Relaxed structures from a DFT study of a free-standing (110) film of 12 cation layers cut from anatase (I41/amd) TiO2; with 1 H2O taken up on each face per 25 Å² cell

They can include metastable forms, forms that only their symmetry keeps from distorting, and reference structures, such as a clean host or a free molecule. Many lattices were held, and may come from another functional. Learned potentials proposed many of the starting structures, and made any amorphous part.

A film (4 H, 26 O and 12 Ti atoms), relaxed in r2SCAN+rVV10:
42
Lattice="5.3382 0 0 2.6691 4.7649 0 0 0 33" pbc="T T F"
H 2.569 0.849 7.02
O 5.189 4.755 7.452
O 2.617 1.955 9.264
H 1.7 2.335 9.291
O 5.477 2.796 9.322
Ti 5.373 4.656 9.257
O 4.139 0.382 10.364
O 3.942 4.379 10.409
Ti 4.083 2.376 10.454
O 5.291 1.956 11.905
O 2.694 2.786 11.858
Ti 2.673 4.738 11.858
O 1.369 0.376 13.13
Ti 1.357 2.365 13.143
O 6.647 4.359 13.126
O 2.669 1.964 14.51
O 5.375 2.773 14.53
Ti 5.346 4.745 14.516
O 4.024 0.385 15.818
Ti 4.017 2.365 15.816
O 3.994 4.352 15.811
O 5.328 1.97 17.188
O 2.689 2.767 17.18
Ti 2.682 4.748 17.183
O 1.371 0.391 18.469
Ti 1.343 2.363 18.483
O 6.673 4.347 18.489
O 2.644 1.977 19.872
O 5.373 2.759 19.869
Ti 5.361 4.748 19.856
O 4.028 0.404 21.141
Ti 4.008 2.356 21.141
O 3.956 4.339 21.094
Ti 2.748 4.759 22.545
O 5.277 1.997 22.59
O 2.804 2.765 22.635
O 1.473 0.414 23.677
Ti 1.37 2.273 23.742
O 6.62 4.337 23.734
H 5.702 4.717 23.707
O 6.532 2.373 25.547
H 6.581 3.232 25.98

A film (4 H, 26 O and 12 Ti atoms), relaxed in r2SCAN+rVV10:
42
Lattice="5.3382 0 0 2.6691 4.7649 0 0 0 33" pbc="T T F"
H 5.437 3.899 6.987
O 5.487 4.758 7.419
Ti 2.628 0.091 9.224
O 5.381 2.792 9.231
O 2.521 1.95 9.29
H 6.298 2.411 9.258
O 3.86 4.365 10.33
O 4.057 0.369 10.377
Ti 3.915 2.371 10.42
Ti 5.33 0.011 11.825
O 5.306 1.963 11.824
O 2.709 2.792 11.872
O 1.355 0.39 13.091
Ti 6.642 2.383 13.109
O 6.633 4.374 13.099
Ti 2.659 0.003 14.484
O 2.625 1.975 14.497
O 5.33 2.784 14.477
O 4.004 0.398 15.784
Ti 3.98 2.382 15.783
O 3.973 4.366 15.779
O 5.309 1.989 17.148
Ti 5.333 0.004 17.15
O 2.671 2.786 17.155
O 1.346 0.412 18.438
Ti 6.653 2.383 18.449
O 6.648 4.368 18.453
Ti 2.674 0.004 19.824
O 2.62 1.998 19.842
O 5.35 2.779 19.836
O 4.009 0.424 21.103
Ti 3.984 2.374 21.107
O 3.938 4.36 21.065
Ti 0.066 0.017 22.515
O 5.251 2.01 22.563
O 2.791 2.781 22.605
O 1.448 0.44 23.646
Ti 1.349 2.317 23.705
O 6.59 4.345 23.694
H 5.678 4.74 23.689
O 6.641 2.373 25.524
H 1.196 1.551 26.013

A film (4 H, 26 O and 12 Ti atoms), relaxed in r2SCAN+rVV10:
42
Lattice="5.3382 0 0 2.6691 4.7649 0 0 0 33.1" pbc="T T F"
H 5.207 3.93 7.003
O 5.311 4.753 7.492
O 2.591 1.96 9.324
H 1.679 2.355 9.329
Ti 5.358 4.698 9.311
O 5.458 2.82 9.37
O 4.131 0.395 10.413
Ti 4.076 2.396 10.502
O 3.921 4.39 10.453
O 2.681 2.804 11.914
Ti 7.996 4.754 11.909
O 5.278 1.976 11.952
O 1.356 0.394 13.177
Ti 1.345 2.383 13.192
O 6.633 4.378 13.177
O 2.651 1.983 14.562
O 5.357 2.791 14.579
Ti 5.33 4.763 14.566
O 4.008 0.402 15.868
Ti 4.002 2.383 15.866
O 3.977 4.37 15.861
Ti 5.335 0 17.233
O 5.313 1.987 17.237
O 2.674 2.784 17.231
O 1.352 0.407 18.521
Ti 6.666 2.378 18.532
O 6.653 4.363 18.536
O 2.63 1.993 19.922
O 5.361 2.774 19.922
Ti 5.348 4.763 19.907
O 3.943 4.354 21.147
O 4.015 0.417 21.186
Ti 3.993 2.367 21.19
Ti 0.072 0.008 22.597
O 5.258 2.002 22.645
O 2.798 2.773 22.687
O 1.454 0.432 23.73
Ti 1.355 2.309 23.789
O 6.595 4.337 23.775
H 5.683 4.732 23.771
O 6.642 2.367 25.608
H 1.2 1.544 26.097
